Relaxed point defects in CdZnGe2As4 (I-4)

Each is one defect in a periodic cell, named by the atoms that it adds and removes. Nearby atoms may have rearranged, and its site needn't be the most stable one. Unless it was free, the lattice is the bulk crystal's, which may come from another functional.

One Cd vacancy (As32Cd7Ge16Zn8), relaxed in r2SCAN:
63
Lattice="-11.6351 0 0 0 -11.6351 0 17.4526 17.4526 11.2898" pbc="T T T"
Ge -8.789 -8.773 0.022
Cd -5.818 -5.818 0
Ge -2.846 -2.862 0.022
Cd -5.818 0 0.008
As -1.39 -1.309 1.23
As 1.39 1.309 1.23
As -7.38 -7.356 1.46
As -1.531 -7.359 1.462
As -4.255 -4.279 1.46
As 1.531 -4.276 1.462
As -7.368 -1.518 1.48
As -4.267 1.518 1.48
Zn -0.06 -2.805 2.711
Zn 0.06 2.805 2.711
Ge -2.893 -5.816 2.818
Ge 2.893 -5.819 2.818
Zn -5.814 -2.905 2.822
Ge -2.856 -0.048 2.767
Ge 2.856 0.048 2.767
Zn -5.821 2.905 2.822
As -1.368 -4.412 4.148
As 1.368 4.412 4.148
As 4.428 -4.452 4.176
As -4.413 -1.374 4.173
As 1.382 -1.37 4.153
As -1.382 1.37 4.153
As 4.413 1.374 4.173
As -4.428 4.452 4.176
Cd 2.894 -2.907 5.635
Ge 0 0 5.631
Ge 5.818 0 5.645
Cd -2.894 2.907 5.635
Ge 0 5.818 5.645
Cd 2.911 2.924 5.654
Ge 5.818 5.818 5.659
Cd 8.724 8.711 5.654
As 1.366 1.39 7.114
As 7.191 1.405 7.117
As 4.448 4.435 7.137
As 10.229 4.45 7.142
As 1.406 7.185 7.142
As 7.187 7.2 7.137
As 4.444 10.23 7.117
As 10.269 10.245 7.114
Ge 11.634 2.924 8.472
Ge 5.866 2.962 8.523
Ge 5.769 8.673 8.523
Ge 11.636 8.711 8.472
Zn 2.913 11.631 8.468
Zn 8.722 11.639 8.468
Zn 8.622 5.757 8.579
Zn 3.013 5.878 8.579
As 13.176 4.286 9.828
As 10.094 7.349 9.828
As 7.335 10.085 9.81
As 13.173 10.073 9.83
As 4.3 13.185 9.81
As 10.097 13.197 9.83
As 7.126 4.428 10.06
As 4.509 7.207 10.06
Ge 14.59 8.664 11.268
Cd 5.818 11.635 11.282
Ge 8.68 14.606 11.268
